Relaxed structures: R3m NiS(11-20) on P63/mmc WSe2(0001)

5 cells of NiS(11-20) on 9 of WSe2(0001), with [1-10-1] along [1-100]; the film is strained by +2.7% and −3.1% in the plane and +0.7% along its normal. The learned potential PET-MAD placed the film on the substrate, for up to three pairs of terminations. DFT then relaxed up to 6 Å on each side of the interface, with the rest of the substrate held and the rest of the film rigid, and the same atoms of each slab alone.

The interface (45 Ni, 45 S, 72 Se and 36 W atoms), relaxed in r2SCAN+rVV10:
198
Lattice="0 5.7146 0 -14.8469 -2.8573 0 0 0 51.84" pbc="T T F"
Se -13.191 -1.912 6.522
Se -14.841 0.946 6.522
Se -11.541 0.946 6.522
Se -8.242 0.946 6.522
Se -4.942 0.946 6.522
Se -1.643 0.946 6.522
Se -9.892 3.803 6.522
Se -6.592 3.803 6.522
Se -3.293 3.803 6.522
W -14.843 -0.959 8.186
W -11.544 -0.959 8.186
W -8.245 -0.959 8.186
W -13.194 1.898 8.186
W -9.894 1.898 8.186
W -6.595 1.898 8.186
W -3.296 1.898 8.186
W -4.945 4.755 8.186
W -1.646 4.755 8.186
Se -13.193 -1.912 9.846
Se -14.843 0.945 9.846
Se -11.544 0.945 9.846
Se -8.245 0.945 9.846
Se -4.945 0.945 9.846
Se -1.646 0.945 9.846
Se -9.894 3.803 9.846
Se -6.595 3.802 9.846
Se -3.296 3.803 9.846
Se -11.548 -0.952 13.162
Se -8.248 -0.952 13.162
Se -4.949 -0.952 13.162
Se -13.197 1.905 13.162
Se -9.898 1.905 13.162
Se -6.599 1.905 13.162
Se -3.299 1.905 13.162
Se 0 1.905 13.162
Se -1.65 4.762 13.162
W -13.197 -1.905 14.829
W -9.898 -1.905 14.829
W -11.548 0.952 14.829
W -8.248 0.952 14.829
W -4.949 0.952 14.829
W -1.65 0.952 14.829
W -6.599 3.81 14.829
W -3.299 3.81 14.829
W 0 3.81 14.829
Se -11.548 -0.952 16.495
Se -8.248 -0.952 16.495
Se -4.949 -0.952 16.495
Se -13.197 1.905 16.495
Se -9.898 1.905 16.495
Se -6.599 1.905 16.495
Se -3.299 1.905 16.495
Se 0 1.905 16.495
Se -1.65 4.762 16.495
Se -13.197 -1.905 19.704
Se -9.898 -1.905 19.704
Se -11.548 0.952 19.704
Se -8.248 0.952 19.704
Se -4.949 0.952 19.704
Se -1.65 0.952 19.704
Se -6.599 3.81 19.704
Se -3.299 3.81 19.704
Se 0 3.81 19.704
W -11.548 -0.952 21.37
W -8.248 -0.952 21.37
W -4.949 -0.952 21.37
W -13.197 1.905 21.37
W -9.898 1.905 21.37
W -6.599 1.905 21.37
W -3.299 1.905 21.37
W 0 1.905 21.37
W -1.65 4.762 21.37
Se -13.197 -1.905 23.037
Se -9.898 -1.905 23.037
Se -11.548 0.952 23.037
Se -8.248 0.952 23.037
Se -4.949 0.952 23.037
Se -1.65 0.952 23.037
Se -6.599 3.81 23.037
Se -3.299 3.81 23.037
Se 0 3.81 23.037
Se -13.212 -0.002 26.26
Se -9.911 -0.01 26.257
Se -6.609 -0.016 26.26
Se -3.311 -0.013 26.266
Se -11.565 2.854 26.256
Se -8.262 2.853 26.253
Se -4.961 2.853 26.259
Se -1.664 2.856 26.263
Se -0.017 5.708 26.264
W -11.561 -0.953 27.92
W -8.261 -0.956 27.924
W -13.211 1.901 27.925
W -9.913 1.895 27.913
W -6.613 1.89 27.912
W -3.313 1.893 27.918
W -0.013 1.902 27.92
W -4.961 4.756 27.932
W -1.663 4.758 27.935
Se -13.215 -0.008 29.596
Se -9.914 -0.003 29.599
Se -6.614 -0.003 29.602
Se -3.311 0.002 29.601
Se -0.005 0.007 29.587
Se -8.261 2.845 29.562
Se -4.968 2.836 29.573
Se -1.669 2.839 29.588
Se -11.553 2.858 29.569
S -12.74 2.078 32.529
S -9.764 2.655 32.518
S -6.777 3.222 32.516
S -3.801 3.786 32.522
S -0.848 4.362 32.533
Ni -13.878 0.242 32.984
Ni -10.914 0.826 32.983
Ni -7.945 1.4 32.992
Ni -4.963 1.963 32.997
Ni -1.985 2.525 32.989
S -12.126 -0.659 34.035
S -9.16 -0.082 34.034
S -6.19 0.486 34.029
S -3.215 1.047 34.026
S -0.245 1.619 34.043
Ni -14.362 2.331 34.188
Ni -11.394 2.911 34.181
Ni -8.423 3.489 34.178
Ni -5.454 4.054 34.183
Ni -2.485 4.616 34.187
Ni -13.966 0.191 35.439
Ni -10.995 0.768 35.436
Ni -8.031 1.343 35.442
Ni -5.069 1.91 35.446
Ni -2.097 2.474 35.442
S -12.731 2.119 35.767
S -9.762 2.699 35.76
S -6.797 3.269 35.761
S -3.829 3.831 35.765
S -0.858 4.399 35.769
S -14.227 -1.028 37.299
S -11.257 -0.454 37.298
S -8.289 0.118 37.299
S -5.32 0.688 37.3
S -2.351 1.256 37.299
Ni -12.511 3.305 37.662
Ni -9.542 3.877 37.662
Ni -6.572 4.448 37.662
Ni -3.603 5.019 37.662
Ni -0.633 5.591 37.662
Ni -12.902 -0.23 38.913
Ni -9.933 0.341 38.913
Ni -6.963 0.913 38.913
Ni -3.994 1.484 38.913
S -13.73 1.893 38.912
Ni -1.025 2.056 38.913
S -10.761 2.465 38.912
S -7.792 3.036 38.912
S -4.822 3.607 38.912
S -1.853 4.179 38.912
Ni -12.512 3.306 40.164
Ni -9.543 3.877 40.164
Ni -6.573 4.448 40.164
Ni -3.604 5.02 40.164
Ni -0.634 5.591 40.164
S -14.231 -1.022 40.524
S -11.261 -0.451 40.524
S -8.292 0.121 40.524
S -5.322 0.692 40.524
S -2.353 1.264 40.524
S -12.753 2.134 42.092
S -9.784 2.705 42.092
S -6.814 3.277 42.092
S -3.845 3.848 42.092
S -0.875 4.42 42.092
Ni -14.002 0.193 42.371
Ni -11.033 0.765 42.371
Ni -8.063 1.336 42.371
Ni -5.094 1.908 42.371
Ni -2.124 2.479 42.371
Ni -14.389 2.326 43.693
Ni -11.42 2.898 43.693
Ni -8.45 3.469 43.693
Ni -5.481 4.041 43.693
Ni -2.512 4.612 43.693
S -12.133 -0.684 43.769
S -9.163 -0.112 43.769
S -6.194 0.459 43.769
S -3.224 1.031 43.769
S -0.255 1.602 43.769
Ni -13.874 0.214 44.813
Ni -10.904 0.785 44.813
Ni -7.935 1.356 44.813
Ni -4.965 1.928 44.813
Ni -1.996 2.499 44.813
S -12.711 2.004 45.379
S -9.742 2.575 45.379
S -6.772 3.147 45.379
S -3.803 3.718 45.379
S -0.834 4.29 45.379

The strained slab of R3m NiS(11-20) alone (45 Ni and 45 S atoms), relaxed in r2SCAN+rVV10:
90
Lattice="0 5.7146 0 -14.8469 -2.8573 0 0 0 26.88" pbc="T T F"
S -12.693 2.055 7.004
S -9.723 2.624 7.003
S -6.754 3.197 7.004
S -3.785 3.769 7.004
S -0.814 4.338 7.003
Ni -13.857 0.258 7.533
Ni -10.89 0.829 7.534
Ni -7.919 1.4 7.533
Ni -4.95 1.972 7.534
Ni -1.982 2.543 7.534
S -12.111 -0.652 8.573
S -9.142 -0.08 8.571
S -6.173 0.491 8.572
S -3.204 1.063 8.573
S -0.234 1.634 8.57
Ni -14.352 2.347 8.699
Ni -11.383 2.919 8.7
Ni -8.414 3.49 8.7
Ni -5.444 4.062 8.7
Ni -2.475 4.633 8.7
Ni -13.964 0.216 9.979
Ni -10.994 0.789 9.979
Ni -8.025 1.36 9.979
Ni -5.055 1.931 9.979
Ni -2.086 2.503 9.979
S -12.729 2.14 10.282
S -9.76 2.712 10.283
S -6.79 3.283 10.283
S -3.821 3.855 10.283
S -0.852 4.426 10.282
S -14.223 -1.007 11.831
S -11.253 -0.435 11.831
S -8.284 0.136 11.831
S -5.314 0.708 11.831
S -2.345 1.279 11.831
Ni -12.505 -2.39 12.189
Ni -9.536 -1.819 12.189
Ni -6.566 -1.248 12.189
Ni -3.597 -0.676 12.189
Ni -0.627 -0.105 12.189
Ni -12.896 -0.211 13.44
Ni -9.927 0.36 13.44
Ni -6.957 0.932 13.44
Ni -3.988 1.503 13.44
S -13.724 1.912 13.439
Ni -1.018 2.075 13.44
S -10.755 2.484 13.439
S -7.785 3.055 13.439
S -4.816 3.627 13.439
S -1.847 4.198 13.439
Ni -12.506 -2.39 14.691
Ni -9.537 -1.819 14.691
Ni -6.567 -1.247 14.691
Ni -3.598 -0.676 14.691
Ni -0.628 -0.104 14.691
S -14.225 -1.003 15.051
S -11.255 -0.432 15.051
S -8.286 0.14 15.051
S -5.316 0.711 15.051
S -2.347 1.283 15.051
S -12.747 2.153 16.619
S -9.778 2.724 16.619
S -6.808 3.296 16.619
S -3.839 3.867 16.619
S -0.869 4.439 16.619
Ni -13.996 0.212 16.898
Ni -11.027 0.784 16.898
Ni -8.057 1.355 16.898
Ni -5.088 1.927 16.898
Ni -2.118 2.498 16.898
Ni -14.383 2.345 18.22
Ni -11.414 2.917 18.22
Ni -8.444 3.488 18.22
Ni -5.475 4.06 18.22
Ni -2.506 4.631 18.22
S -12.126 -0.665 18.296
S -9.157 -0.093 18.296
S -6.188 0.478 18.296
S -3.218 1.05 18.296
S -0.249 1.621 18.296
Ni -13.867 0.233 19.34
Ni -10.898 0.804 19.34
Ni -7.929 1.375 19.34
Ni -4.959 1.947 19.34
Ni -1.99 2.518 19.34
S -12.705 2.023 19.906
S -9.736 2.594 19.906
S -6.766 3.166 19.906
S -3.797 3.737 19.906
S -0.827 4.308 19.906

The interface (45 Ni, 45 S, 72 Se and 36 W atoms), relaxed in r2SCAN+rVV10:
198
Lattice="0 5.7146 0 -14.8469 -2.8573 0 0 0 53.76" pbc="T T F"
Se -13.191 -1.912 7.397
Se -14.841 0.946 7.397
Se -11.541 0.946 7.397
Se -8.242 0.946 7.397
Se -4.942 0.946 7.397
Se -1.643 0.946 7.397
Se -9.892 3.803 7.397
Se -6.592 3.803 7.397
Se -3.293 3.803 7.397
W -14.843 -0.959 9.061
W -11.544 -0.959 9.061
W -8.245 -0.959 9.061
W -13.194 1.898 9.061
W -9.894 1.898 9.061
W -6.595 1.898 9.061
W -3.296 1.898 9.061
W -4.945 4.755 9.061
W -1.646 4.755 9.061
Se -13.193 -1.912 10.722
Se -14.843 0.945 10.722
Se -11.544 0.945 10.722
Se -8.245 0.945 10.722
Se -4.945 0.945 10.722
Se -1.646 0.945 10.722
Se -9.894 3.803 10.722
Se -6.595 3.802 10.722
Se -3.296 3.803 10.722
Se -11.548 -0.952 14.037
Se -8.248 -0.952 14.037
Se -4.949 -0.952 14.037
Se -13.197 1.905 14.037
Se -9.898 1.905 14.037
Se -6.599 1.905 14.037
Se -3.299 1.905 14.037
Se 0 1.905 14.037
Se -1.65 4.762 14.037
W -13.197 -1.905 15.704
W -9.898 -1.905 15.704
W -11.548 0.952 15.704
W -8.248 0.952 15.704
W -4.949 0.952 15.704
W -1.65 0.952 15.704
W -6.599 3.81 15.704
W -3.299 3.81 15.704
W 0 3.81 15.704
Se -11.548 -0.952 17.37
Se -8.248 -0.952 17.37
Se -4.949 -0.952 17.37
Se -13.197 1.905 17.37
Se -9.898 1.905 17.37
Se -6.599 1.905 17.37
Se -3.299 1.905 17.37
Se 0 1.905 17.37
Se -1.65 4.762 17.37
Se -13.197 -1.905 20.579
Se -9.898 -1.905 20.579
Se -11.548 0.952 20.579
Se -8.248 0.952 20.579
Se -4.949 0.952 20.579
Se -1.65 0.952 20.579
Se -6.599 3.81 20.579
Se -3.299 3.81 20.579
Se 0 3.81 20.579
W -11.548 -0.952 22.245
W -8.248 -0.952 22.245
W -4.949 -0.952 22.245
W -13.197 1.905 22.245
W -9.898 1.905 22.245
W -6.599 1.905 22.245
W -3.299 1.905 22.245
W 0 1.905 22.245
W -1.65 4.762 22.245
Se -13.197 -1.905 23.912
Se -9.898 -1.905 23.912
Se -11.548 0.952 23.912
Se -8.248 0.952 23.912
Se -4.949 0.952 23.912
Se -1.65 0.952 23.912
Se -6.599 3.81 23.912
Se -3.299 3.81 23.912
Se 0 3.81 23.912
Se -13.222 -0.007 27.138
Se -9.919 -0.007 27.143
Se -11.565 2.841 27.144
Se -1.678 2.851 27.145
Se -0.021 5.704 27.143
Se -6.62 -0.004 27.152
Se -3.323 -0.005 27.15
Se -8.266 2.843 27.153
Se -4.973 2.848 27.155
W -11.573 -0.967 28.797
W -8.272 -0.965 28.806
W -13.218 1.899 28.807
W -9.918 1.897 28.816
W -6.62 1.898 28.824
W -3.322 1.898 28.816
W -0.024 1.894 28.801
W -4.97 4.755 28.811
W -1.669 4.758 28.808
Se -13.22 -0.012 30.449
Se -9.929 -0.02 30.456
Se -6.627 -0.019 30.471
Se -3.32 -0.011 30.48
Se -11.571 2.851 30.485
Se -8.271 2.853 30.49
Se -4.964 2.857 30.483
Se -1.663 2.855 30.463
Se -0.02 5.708 30.481
S -14.714 -0.392 33.435
S -11.719 0.178 33.435
S -8.75 0.748 33.449
S -2.853 1.895 33.448
S -5.806 1.321 33.458
Ni -4.03 0.241 34.047
Ni -12.934 -1.435 34.089
Ni -9.951 -0.877 34.096
Ni -6.984 -0.324 34.084
Ni -1.07 0.831 34.05
S -14.082 2.583 34.98
S -11.107 3.15 34.99
S -8.13 3.712 35.002
S -5.158 4.283 35.002
S -2.197 4.862 34.988
Ni -12.087 1.153 35.407
Ni -9.116 1.724 35.416
Ni -6.153 2.3 35.422
Ni -3.189 2.871 35.416
Ni -0.22 3.439 35.406
S -13.341 -0.2 36.64
Ni -12.635 -2.341 36.677
Ni -9.666 -1.773 36.683
Ni -6.696 -1.199 36.685
Ni -3.725 -0.627 36.679
Ni -0.757 -0.054 36.675
S -10.37 0.369 36.651
S -7.4 0.941 36.663
S -4.432 1.514 36.661
S -1.464 2.088 36.651
Ni -12.187 1.213 37.896
Ni -9.214 1.784 37.901
Ni -6.239 2.357 37.905
Ni -3.272 2.929 37.901
Ni -0.304 3.501 37.896
S -13.927 2.588 38.25
S -10.959 3.155 38.254
S -7.988 3.727 38.258
S -5.017 4.304 38.256
S -2.047 4.876 38.252
S -12.424 0.027 39.791
S -9.454 0.599 39.791
S -6.485 1.17 39.791
S -3.516 1.741 39.791
S -0.546 2.313 39.791
Ni -13.674 -1.931 40.152
Ni -10.704 -1.36 40.152
Ni -7.735 -0.789 40.152
Ni -4.766 -0.217 40.152
Ni -1.796 0.354 40.152
Ni -14.065 0.248 41.403
Ni -11.095 0.819 41.403
Ni -8.126 1.391 41.403
Ni -5.157 1.962 41.403
Ni -2.187 2.534 41.403
S -11.924 2.943 41.402
S -8.954 3.514 41.402
S -5.985 4.085 41.402
S -3.016 4.657 41.402
S -0.046 5.228 41.402
Ni -13.645 -1.922 42.64
Ni -10.675 -1.35 42.64
Ni -7.706 -0.779 42.64
Ni -4.736 -0.207 42.64
Ni -1.767 0.364 42.64
S -12.498 0.034 42.988
S -9.529 0.605 42.988
S -6.56 1.177 42.988
S -3.59 1.748 42.988
S -0.621 2.32 42.988
S -13.477 2.866 44.678
S -10.508 3.438 44.678
S -7.538 4.009 44.678
S -4.569 4.581 44.678
S -1.599 5.152 44.678
Ni -12.775 0.878 44.988
Ni -9.806 1.45 44.988
Ni -6.837 2.021 44.988
Ni -3.867 2.592 44.988
Ni -0.898 3.164 44.988
Ni -12.236 -1.397 45.606
Ni -9.267 -0.825 45.606
Ni -6.298 -0.254 45.606
Ni -3.328 0.318 45.606
Ni -0.359 0.889 45.606
S -14.034 -0.245 46.383
S -11.064 0.327 46.383
S -8.095 0.898 46.383
S -5.126 1.47 46.383
S -2.156 2.041 46.383

The strained slab of R3m NiS(11-20) alone (45 Ni and 45 S atoms), relaxed in r2SCAN+rVV10:
90
Lattice="0 5.7146 0 -14.8469 -2.8573 0 0 0 26.88" pbc="T T F"
S -14.747 -0.267 6.946
S -11.778 0.305 6.946
S -8.808 0.876 6.946
S -5.839 1.448 6.946
S -2.869 2.019 6.946
Ni -13.017 -1.137 7.891
Ni -10.047 -0.566 7.891
Ni -7.078 0.006 7.891
Ni -4.109 0.577 7.891
Ni -1.139 1.149 7.891
S -14.082 2.681 8.542
S -11.113 3.252 8.542
S -8.144 3.824 8.542
S -5.174 4.395 8.542
S -2.205 4.967 8.542
Ni -12.08 1.213 8.963
Ni -9.11 1.785 8.963
Ni -6.141 2.356 8.963
Ni -3.172 2.928 8.963
Ni -0.202 3.499 8.963
Ni -12.631 -2.334 10.232
Ni -9.662 -1.763 10.232
Ni -6.693 -1.191 10.232
Ni -3.723 -0.62 10.232
S -13.323 -0.182 10.158
Ni -0.754 -0.048 10.232
S -10.353 0.389 10.158
S -7.384 0.96 10.158
S -4.415 1.532 10.158
S -1.445 2.103 10.158
Ni -12.183 1.217 11.433
Ni -9.214 1.789 11.433
Ni -6.245 2.36 11.433
Ni -3.275 2.932 11.433
Ni -0.306 3.503 11.433
S -13.934 2.601 11.797
S -10.965 3.173 11.797
S -7.995 3.744 11.797
S -5.026 4.316 11.797
S -2.057 4.887 11.797
S -12.436 0.047 13.329
S -9.467 0.618 13.329
S -6.497 1.19 13.329
S -3.528 1.761 13.329
S -0.559 2.333 13.329
Ni -13.686 -1.912 13.69
Ni -10.716 -1.34 13.69
Ni -7.747 -0.769 13.69
Ni -4.778 -0.197 13.69
Ni -1.808 0.374 13.69
Ni -14.077 0.267 14.941
Ni -11.107 0.839 14.941
Ni -8.138 1.41 14.941
Ni -5.169 1.982 14.941
Ni -2.199 2.553 14.941
S -11.936 2.962 14.941
S -8.966 3.534 14.941
S -5.997 4.105 14.941
S -3.028 4.677 14.941
S -0.058 5.248 14.941
Ni -13.657 -1.902 16.178
Ni -10.687 -1.33 16.178
Ni -7.718 -0.759 16.178
Ni -4.749 -0.188 16.178
Ni -1.779 0.384 16.178
S -12.511 0.053 16.527
S -9.541 0.625 16.527
S -6.572 1.196 16.527
S -3.602 1.768 16.527
S -0.633 2.339 16.527
S -13.489 2.886 18.217
S -10.52 3.457 18.217
S -7.551 4.029 18.217
S -4.581 4.6 18.217
S -1.612 5.172 18.217
Ni -12.788 0.898 18.527
Ni -9.818 1.469 18.527
Ni -6.849 2.041 18.527
Ni -3.88 2.612 18.527
Ni -0.91 3.183 18.527
Ni -12.248 -1.377 19.144
Ni -9.279 -0.806 19.144
Ni -6.31 -0.234 19.144
Ni -3.34 0.337 19.144
Ni -0.371 0.909 19.144
S -14.046 -0.225 19.922
S -11.077 0.346 19.922
S -8.107 0.918 19.922
S -5.138 1.489 19.922
S -2.168 2.061 19.922

The interface (45 Ni, 45 S, 72 Se and 36 W atoms), relaxed in r2SCAN+rVV10:
198
Lattice="0 5.7146 0 -14.8469 -2.8573 0 0 0 53.76" pbc="T T F"
Se -13.191 -1.912 7.387
Se -14.841 0.946 7.387
Se -11.541 0.946 7.387
Se -8.242 0.946 7.387
Se -4.942 0.946 7.387
Se -1.643 0.946 7.387
Se -9.892 3.803 7.387
Se -6.592 3.803 7.387
Se -3.293 3.803 7.387
W -14.843 -0.959 9.05
W -11.544 -0.959 9.05
W -8.245 -0.959 9.05
W -13.194 1.898 9.05
W -9.894 1.898 9.05
W -6.595 1.898 9.05
W -3.296 1.898 9.05
W -4.945 4.755 9.05
W -1.646 4.755 9.05
Se -13.193 -1.912 10.711
Se -14.843 0.945 10.711
Se -11.544 0.945 10.711
Se -8.245 0.945 10.711
Se -4.945 0.945 10.711
Se -1.646 0.945 10.711
Se -9.894 3.803 10.711
Se -6.595 3.802 10.711
Se -3.296 3.803 10.711
Se -11.548 -0.952 14.027
Se -8.248 -0.952 14.027
Se -4.949 -0.952 14.027
Se -13.197 1.905 14.027
Se -9.898 1.905 14.027
Se -6.599 1.905 14.027
Se -3.299 1.905 14.027
Se 0 1.905 14.027
Se -1.65 4.762 14.027
W -13.197 -1.905 15.693
W -9.898 -1.905 15.693
W -11.548 0.952 15.693
W -8.248 0.952 15.693
W -4.949 0.952 15.693
W -1.65 0.952 15.693
W -6.599 3.81 15.693
W -3.299 3.81 15.693
W 0 3.81 15.693
Se -11.548 -0.952 17.359
Se -8.248 -0.952 17.359
Se -4.949 -0.952 17.359
Se -13.197 1.905 17.359
Se -9.898 1.905 17.359
Se -6.599 1.905 17.359
Se -3.299 1.905 17.359
Se 0 1.905 17.359
Se -1.65 4.762 17.359
Se -13.197 -1.905 20.568
Se -9.898 -1.905 20.568
Se -11.548 0.952 20.568
Se -8.248 0.952 20.568
Se -4.949 0.952 20.568
Se -1.65 0.952 20.568
Se -6.599 3.81 20.568
Se -3.299 3.81 20.568
Se 0 3.81 20.568
W -11.548 -0.952 22.234
W -8.248 -0.952 22.234
W -4.949 -0.952 22.234
W -13.197 1.905 22.234
W -9.898 1.905 22.234
W -6.599 1.905 22.234
W -3.299 1.905 22.234
W 0 1.905 22.234
W -1.65 4.762 22.234
Se -13.197 -1.905 23.901
Se -9.898 -1.905 23.901
Se -11.548 0.952 23.901
Se -8.248 0.952 23.901
Se -4.949 0.952 23.901
Se -1.65 0.952 23.901
Se -6.599 3.81 23.901
Se -3.299 3.81 23.901
Se 0 3.81 23.901
Se -11.556 -0.954 27.158
Se -8.253 -0.956 27.161
Se -13.209 1.908 27.158
Se -9.906 1.907 27.156
Se -6.609 1.908 27.155
Se -3.307 1.907 27.156
Se -0.006 1.908 27.161
Se -4.957 4.754 27.159
Se -1.658 4.762 27.161
W -13.205 -1.901 28.828
W -9.905 -1.899 28.827
W -8.254 0.949 28.821
W -4.96 0.946 28.814
W -11.559 0.95 28.82
W -1.656 0.955 28.822
W -6.605 3.809 28.834
W -3.307 3.81 28.831
W -0.008 3.811 28.829
Se -11.556 -0.951 30.502
Se -8.257 -0.949 30.506
Se -4.953 -0.947 30.499
Se -13.201 1.908 30.481
Se -9.908 1.904 30.465
Se -6.605 1.896 30.481
Se -3.32 1.891 30.477
Se -0.01 1.905 30.502
Se -1.653 4.773 30.489
S -11.402 1.573 33.378
S -8.434 2.218 33.426
S -2.448 3.263 33.365
S -5.497 3.047 33.621
S -14.432 1.375 33.658
Ni -9.594 0.481 34.102
Ni -3.738 1.65 34.147
Ni -12.703 -0.052 34.172
Ni -6.526 1.136 34.211
Ni -0.57 2.275 34.163
Ni -12.868 2.293 34.833
Ni -10.16 2.739 34.777
Ni -3.95 3.983 34.82
Ni -1.428 4.482 34.848
Ni -7.296 3.345 34.852
S -10.874 -0.926 35.092
S -7.841 -0.31 35.126
S -1.921 0.856 35.097
S -13.798 -1.516 35.213
S -4.857 0.199 35.188
S -12.813 1.404 36.839
S -9.883 1.949 36.812
S -6.922 2.553 36.831
S -3.912 3.11 36.835
S -0.985 3.698 36.834
Ni -13.952 -0.517 37.189
Ni -10.997 0.023 37.167
Ni -8.023 0.618 37.176
Ni -5.051 1.191 37.179
Ni -2.082 1.759 37.183
S -12.213 -1.386 38.404
S -9.25 -0.815 38.38
S -6.285 -0.238 38.386
S -3.309 0.334 38.4
S -0.341 0.907 38.382
Ni -14.427 1.636 38.404
Ni -11.448 2.193 38.42
Ni -8.496 2.77 38.41
Ni -5.526 3.348 38.401
Ni -2.547 3.916 38.43
Ni -14.003 -0.552 39.664
Ni -11.034 0.019 39.664
Ni -8.065 0.591 39.664
Ni -5.095 1.162 39.664
Ni -2.126 1.733 39.664
S -12.753 1.406 40.024
S -9.783 1.977 40.024
S -6.814 2.549 40.024
S -3.845 3.12 40.024
S -0.875 3.692 40.024
S -14.237 -1.737 41.567
S -11.268 -1.166 41.567
S -8.299 -0.594 41.567
S -5.329 -0.023 41.567
S -2.36 0.549 41.567
Ni -12.486 2.609 41.927
Ni -9.517 3.181 41.927
Ni -6.548 3.752 41.927
Ni -3.578 4.324 41.927
Ni -0.609 4.895 41.927
S -13.658 1.193 43.147
S -10.688 1.764 43.147
S -7.719 2.336 43.147
S -4.749 2.907 43.147
S -1.78 3.479 43.147
Ni -12.947 -0.967 43.17
Ni -9.978 -0.396 43.17
Ni -7.008 0.176 43.17
Ni -4.039 0.747 43.17
Ni -1.069 1.319 43.17
Ni -12.388 2.526 44.433
Ni -9.419 3.098 44.433
Ni -6.449 3.669 44.433
Ni -3.48 4.24 44.433
Ni -0.511 4.812 44.433
S -14.373 -1.754 44.844
S -11.404 -1.182 44.844
S -8.435 -0.611 44.844
S -5.465 -0.039 44.844
S -2.496 0.532 44.844
Ni -13.212 -0.101 45.771
Ni -10.243 0.47 45.771
Ni -7.274 1.042 45.771
Ni -4.304 1.613 45.771
Ni -1.335 2.185 45.771
S -12.011 1.515 46.388
S -9.041 2.087 46.388
S -6.072 2.658 46.388
S -3.102 3.23 46.388
S -0.133 3.801 46.388

The strained slab of R3m NiS(11-20) alone (45 Ni and 45 S atoms), relaxed in r2SCAN+rVV10:
90
Lattice="0 5.7146 0 -14.8469 -2.8573 0 0 0 26.88" pbc="T T F"
S -14.34 0.914 6.914
S -5.435 2.68 6.948
S -8.419 2.114 6.974
S -11.453 1.907 7.237
S -2.558 3.618 7.229
Ni -6.628 1.012 7.717
Ni -12.472 -0.032 7.792
Ni -9.73 0.501 7.816
Ni -3.531 1.687 7.819
Ni -0.803 2.199 7.763
Ni -13.326 2.163 8.412
Ni -9.901 2.848 8.421
Ni -7.122 3.286 8.357
Ni -4.409 3.871 8.426
Ni -0.973 4.531 8.398
S -13.824 -1.465 8.693
S -7.902 -0.398 8.704
S -4.863 0.234 8.728
S -10.845 -0.977 8.814
S -1.887 0.729 8.803
S -12.875 1.39 10.415
S -9.848 1.955 10.432
S -6.913 2.49 10.405
S -3.968 3.095 10.418
S -0.948 3.658 10.425
Ni -13.97 -0.552 10.776
Ni -10.989 0.033 10.784
Ni -8.032 0.568 10.765
Ni -5.062 1.158 10.777
Ni -2.085 1.738 10.778
S -12.227 -1.402 11.976
S -9.253 -0.841 12.002
S -6.288 -0.272 11.985
S -3.322 0.307 11.981
S -0.347 0.88 11.999
Ni -14.433 1.605 12.021
Ni -11.467 2.183 11.992
Ni -8.484 2.738 12.012
Ni -5.532 3.313 12.006
Ni -2.567 3.893 11.988
Ni -14.01 -0.579 13.258
Ni -11.04 -0.008 13.258
Ni -8.071 0.563 13.258
Ni -5.102 1.135 13.258
Ni -2.132 1.706 13.258
S -12.759 1.379 13.618
S -9.79 1.95 13.618
S -6.82 2.522 13.618
S -3.851 3.093 13.618
S -0.882 3.665 13.618
S -14.244 -1.764 15.161
S -11.274 -1.193 15.161
S -8.305 -0.621 15.161
S -5.336 -0.05 15.161
S -2.366 0.522 15.161
Ni -12.493 2.582 15.521
Ni -9.523 3.153 15.521
Ni -6.554 3.725 15.521
Ni -3.585 4.296 15.521
Ni -0.615 4.868 15.521
S -13.664 1.166 16.741
S -10.695 1.737 16.741
S -7.725 2.309 16.741
S -4.756 2.88 16.741
S -1.786 3.452 16.741
Ni -12.953 -0.994 16.764
Ni -9.984 -0.423 16.764
Ni -7.015 0.149 16.764
Ni -4.045 0.72 16.764
Ni -1.076 1.291 16.764
Ni -12.395 2.499 18.027
Ni -9.425 3.071 18.027
Ni -6.456 3.642 18.027
Ni -3.487 4.213 18.027
Ni -0.517 4.785 18.027
S -14.38 -1.781 18.438
S -11.41 -1.209 18.438
S -8.441 -0.638 18.438
S -5.472 -0.066 18.438
S -2.502 0.505 18.438
Ni -13.219 -0.128 19.365
Ni -10.249 0.443 19.365
Ni -7.28 1.015 19.365
Ni -4.311 1.586 19.365
Ni -1.341 2.158 19.365
S -12.017 1.488 19.982
S -9.047 2.06 19.982
S -6.078 2.631 19.982
S -3.109 3.203 19.982
S -0.139 3.774 19.982
